Relaxed structures: AlN/In0.125Al0.875N on In0.125Al0.875N(0001)

Each layer is strained to the substrate's lattice, and an alloy is one quasirandom cell.

A superlattice of the two layers (Al44In4N48), relaxed in r2SCAN:
96
Lattice="6.314 0 0 -3.157 5.4681 0 0 0 29.9643" pbc="T T T"
N 1.593 0.888 0.626
N 4.721 0.888 0.626
N 3.157 3.643 0.587
N 0 3.642 0.843
Al 0 1.787 1.218
Al 3.157 1.818 1.196
Al -1.598 4.554 1.25
Al 1.598 4.554 1.25
N 0 1.796 3.114
N 3.157 1.821 3.098
N -1.597 4.555 3.133
N 1.597 4.555 3.133
Al 0 3.634 3.648
Al 1.579 0.907 3.683
Al 4.735 0.907 3.683
Al 3.157 3.636 3.697
N 1.582 0.91 5.571
N 4.732 0.91 5.571
N 0 3.639 5.552
N 3.157 3.637 5.582
Al 0 1.822 6.124
Al 3.157 1.817 6.139
Al -1.574 4.552 6.124
Al 1.574 4.552 6.124
N 0 1.822 8.016
N 3.157 1.819 8.027
N -1.575 4.556 8.016
N 1.575 4.556 8.016
Al 1.575 0.91 8.581
Al 4.739 0.91 8.581
Al 0 3.643 8.581
Al 3.157 3.647 8.57
N 1.574 0.914 10.474
N 4.74 0.914 10.474
N 0 3.645 10.473
N 3.157 3.65 10.457
Al 0 1.827 11.049
Al 3.157 1.831 11.016
Al -1.582 4.555 11.027
Al 1.582 4.555 11.027
N 3.157 1.839 12.897
N -1.586 4.556 12.915
N 1.586 4.556 12.915
N 0 1.831 12.956
Al 1.603 0.909 13.469
Al 4.711 0.909 13.469
Al 3.157 3.644 13.495
Al 0 3.675 13.491
N 1.713 0.853 15.341
N 4.601 0.853 15.341
N 3.157 3.641 15.411
N 0 3.798 15.383
In 0 1.811 16.013
Al 3.157 1.818 16.01
Al -1.589 4.581 15.977
Al 1.589 4.581 15.977
N -1.706 4.648 17.873
N 1.706 4.648 17.873
N 3.157 1.826 17.964
N 0 1.692 18.126
Al 3.157 3.668 18.529
Al 1.588 0.902 18.599
Al 4.726 0.902 18.599
In 0 3.7 18.609
N 1.589 0.894 20.514
N 4.725 0.894 20.514
N 3.157 3.65 20.46
N 0 3.645 20.731
Al 0 1.794 21.12
Al 3.157 1.828 21.069
Al -1.602 4.556 21.131
Al 1.602 4.556 21.131
N 0 1.808 23.034
N 3.157 1.838 22.961
N -1.604 4.557 23.012
N 1.604 4.557 23.012
Al 0 3.665 23.54
Al 1.603 0.907 23.556
Al 4.711 0.907 23.556
Al 3.157 3.636 23.595
N 1.716 0.852 25.426
N 4.598 0.852 25.426
N 0 3.792 25.446
N 3.157 3.633 25.501
In 0 1.81 26.093
Al 3.157 1.814 26.1
Al -1.586 4.576 26.053
Al 1.586 4.576 26.053
N 3.157 1.822 28.048
N -1.706 4.643 27.952
N 1.706 4.643 27.952
N 0 1.688 28.207
Al 3.157 3.663 28.612
Al 1.589 0.897 28.679
Al 4.725 0.897 28.679
In 0 3.697 28.687

A superlattice of the two layers (Al45In3N48), relaxed in r2SCAN:
96
Lattice="6.314 0 0 -3.157 5.4681 0 0 0 29.9643" pbc="T T T"
N 0 1.796 0.635
N 3.157 1.82 0.618
N -1.596 4.555 0.652
N 1.596 4.555 0.652
Al 1.579 0.906 1.207
Al 4.735 0.906 1.207
Al 0 3.634 1.172
Al 3.157 3.635 1.221
N 1.582 0.907 3.103
N 4.732 0.907 3.103
N 0 3.637 3.083
N 3.157 3.634 3.111
Al 0 1.819 3.661
Al 3.157 1.815 3.674
Al -1.575 4.549 3.66
Al 1.575 4.549 3.66
N 0 1.818 5.559
N 3.157 1.816 5.568
N -1.577 4.551 5.558
N 1.577 4.551 5.558
Al 1.577 0.905 6.125
Al 4.737 0.905 6.125
Al 0 3.64 6.125
Al 3.157 3.642 6.122
N 1.576 0.906 8.022
N 4.738 0.906 8.022
N 0 3.641 8.022
N 3.157 3.644 8.021
Al 0 1.82 8.589
Al 3.157 1.819 8.577
Al -1.578 4.552 8.589
Al 1.577 4.552 8.589
N 0 1.823 10.488
N 3.157 1.82 10.47
N -1.576 4.553 10.488
N 1.576 4.553 10.488
Al 1.584 0.913 11.043
Al 4.73 0.913 11.043
Al 3.157 3.637 11.044
Al 0 3.643 11.064
N 1.588 0.916 12.935
N 4.726 0.916 12.935
N 3.157 3.634 12.936
N 0 3.645 12.976
Al 0 1.799 13.503
Al 3.157 1.822 13.534
Al -1.598 4.569 13.503
Al 1.598 4.569 13.503
N 0 1.678 15.385
N -1.703 4.632 15.384
N 1.703 4.632 15.384
N 3.157 1.823 15.462
Al 1.567 0.907 16.034
Al 4.747 0.907 16.034
Al 3.157 3.66 16.028
In 0 3.646 16.056
N 3.157 3.655 17.946
N 1.571 0.914 17.962
N 4.743 0.914 17.962
N 0 3.648 18.184
Al 3.157 1.832 18.527
Al 0 1.807 18.61
Al -1.601 4.569 18.591
Al 1.601 4.569 18.591
N 3.157 1.84 20.428
N 0 1.817 20.518
N -1.601 4.567 20.479
N 1.601 4.567 20.479
Al 1.605 0.913 21.039
Al 4.709 0.913 21.039
Al 0 3.677 21.023
Al 3.157 3.644 21.063
N 1.716 0.858 22.912
N 4.598 0.858 22.912
N 0 3.8 22.93
N 3.157 3.639 22.979
Al -1.587 4.581 23.543
Al 1.587 4.581 23.543
In 0 1.818 23.583
Al 3.157 1.821 23.589
N -1.705 4.645 25.447
N 1.705 4.645 25.447
N 3.157 1.826 25.544
N 0 1.691 25.702
Al 3.157 3.666 26.114
Al 1.589 0.9 26.178
Al 4.725 0.9 26.178
In 0 3.7 26.192
N 1.592 0.889 28.098
N 4.722 0.889 28.098
N 3.157 3.645 28.06
N 0 3.642 28.316
Al 0 1.787 28.696
Al 3.157 1.818 28.672
Al -1.598 4.555 28.728
Al 1.598 4.555 28.728
